Relaxed crystal structures

Nb2SnB (P63/mmc), relaxed in r2SCAN+rVV10:
{"group": "P6_3/mmc", "cell": {"a": 3.276, "c": 14.012}, "sites": [["Nb", "4f", "1/3", "2/3", 0.5875], ["Sn", "2c", "1/3", "2/3", 0.25], ["B", "2a", 0, 0, 0]]}

LiMgPdSn (F-43m), relaxed in r2SCAN+rVV10:
{"group": "F-43m", "cell": {"a": 6.437}, "sites": [["Li", "4a", 0, 0, 0], ["Mg", "4c", 0.25, 0.25, 0.25], ["Pd", "4b", 0.5, 0.5, 0.5], ["Sn", "4d", 0.75, 0.75, 0.75]]}

Hf2SnP (P63/mmc), relaxed in r2SCAN+rVV10:
{"group": "P6_3/mmc", "cell": {"a": 3.632, "c": 14.204}, "sites": [["Hf", "4f", "1/3", "2/3", 0.5995], ["Sn", "2c", "1/3", "2/3", 0.25], ["P", "2a", 0, 0, 0]]}

Hf2InP (P63/mmc), relaxed in r2SCAN+rVV10:
{"group": "P6_3/mmc", "cell": {"a": 3.543, "c": 14.969}, "sites": [["Hf", "4f", "1/3", "2/3", 0.5974], ["In", "2c", "1/3", "2/3", 0.25], ["P", "2a", 0, 0, 0]]}

TiVSnC (P-3m1), relaxed in r2SCAN+rVV10:
{"group": "P-3m1", "cell": {"a": 3.133, "c": 13.201}, "sites": [["Ti", "2d", "1/3", "2/3", 0.085], ["V", "2d", "1/3", "2/3", 0.4268], ["Sn", "2d", "1/3", "2/3", 0.7403], ["C", "1a", 0, 0, 0], ["C", "1b", 0, 0, 0.5]]}

TiVSnC (P63mc), relaxed in r2SCAN+rVV10:
{"group": "P6_3mc", "cell": {"a": 3.132, "c": 13.228}, "sites": [["Ti", "2b", "1/3", "2/3", 0.085], ["V", "2b", "1/3", "2/3", 0.4264], ["Sn", "2b", "1/3", "2/3", 0.7607], ["C", "2a", 0, 0, 0.0019]]}

CeSnPN (R-3m), relaxed in r2SCAN+rVV10:
{"group": "R-3m", "cell": {"a": 3.892, "c": 38.579}, "sites": [["Ce", "6c", 0, 0, 0.13], ["Sn", "6c", 0, 0, 0.2942], ["P", "6c", 0, 0, 0.4086], ["N", "6c", 0, 0, 0.1894]]}
